Relaxed crystal structures

NaBaH3 (I4/mcm), relaxed in r2SCAN:
{"group": "I4/mcm", "cell": {"a": 6.037, "c": 8.64}, "sites": [["Na", "4c", 0, 0, 0], ["Ba", "4b", 0, 0.5, 0.25], ["H", "4a", 0, 0, 0.25], ["H", "8h", 0.1991, 0.6991, 0]]}

RbGeH3 (Pnma), relaxed in r2SCAN:
{"group": "Pnma", "cell": {"a": 9.211, "b": 5.698, "c": 7.115}, "sites": [["Rb", "4c", 0.197, 0.25, 0.1594], ["Ge", "4c", 0.0274, 0.25, 0.6599], ["H", "4c", 0.1898, 0.25, 0.5802], ["H", "8d", 0.0661, 0.0483, 0.8096]]}
